Au4Ga3Pb3 (P3m1)

This crystal was built from Au4Ga3Sb3 (P3m1; itself a constructed crystal) by replacing Sb by Pb.

Method
Our DFT code relaxed the cell in r2SCAN, with our DFT code's soft PAW datasets, plane waves to 500 eV, Gaussian smearing of 0.1 eV. A copy was also relaxed with PBEsol (our DFT code) and the machine-learned potential PET-OMAD-S.

Computing times, on virtual CPUs of a shared Intel Xeon server
Method | k-points | One run
r2SCAN (our DFT code) | 9×9×3 | 3.4 min on 1 CPU
PBEsol (our DFT code) | 9×9×3 | 1.8 min on 1 CPU
revTPSS (VASP) | 9×9×3 | not given
HSE06 (our DFT code) | 9×9×3 | 92 s on 12 CPUs
PET-OMAD-S | n/a | under 1 s on 1 CPU
One run is the wall time to compute the 10-atom cell from scratch, at fixed geometry with those k-points, plus any analysis of its bands, orbitals and charges, which differs between methods.

r2SCAN: This metal's shear constants change too much with the k-mesh or smearing to give. The density of states is a broadened average over interpolated bands, and can be 20% or more from the value at the Fermi level itself.

Structure
The crystal is trigonal (P3m1). Its primitive cell in POSCAR format:
Au4Ga3Pb3
1.0
4.4291 0 0
-2.2146 3.8358 0
0 0 13.6437
Ga Pb Au
3 3 4
Direct
0 0 0.4242
0 0 0.7684
0.3333 0.6667 0.2924
0.3333 0.6667 0.9177
0.6667 0.3333 0.126
0.6667 0.3333 0.5931
0 0 0.0105
0 0 0.2368
0.3333 0.6667 0.4809
0.3333 0.6667 0.708

Stability
At 0 K, PBEsol finds no imaginary vibration at the zone centre.

Properties
Formation energy (eV/atom): r2SCAN gives −0.123, PBEsol gives −0.115, PET-OMAD-S gives −0.108
Volume per atom (Å³): r2SCAN gives 23.18, PBEsol gives 22.63, PET-OMAD-S gives 22.54
Bulk modulus (GPa): r2SCAN gives 67, PBEsol gives 75, PET-OMAD-S gives 71
Density of states at E_F (states/eV per atom): r2SCAN gives 0.33, PBEsol gives 0.33
Highest phonon at Γ (cm⁻¹): PBEsol gives 168, PET-OMAD-S gives 163

It has no band gap in r2SCAN, and the states at the Fermi level are mainly Pb p and Ga p. It has none in HSE06 either. MS1 in the program VASP has no result, as its relaxation didn't settle in 14 steps.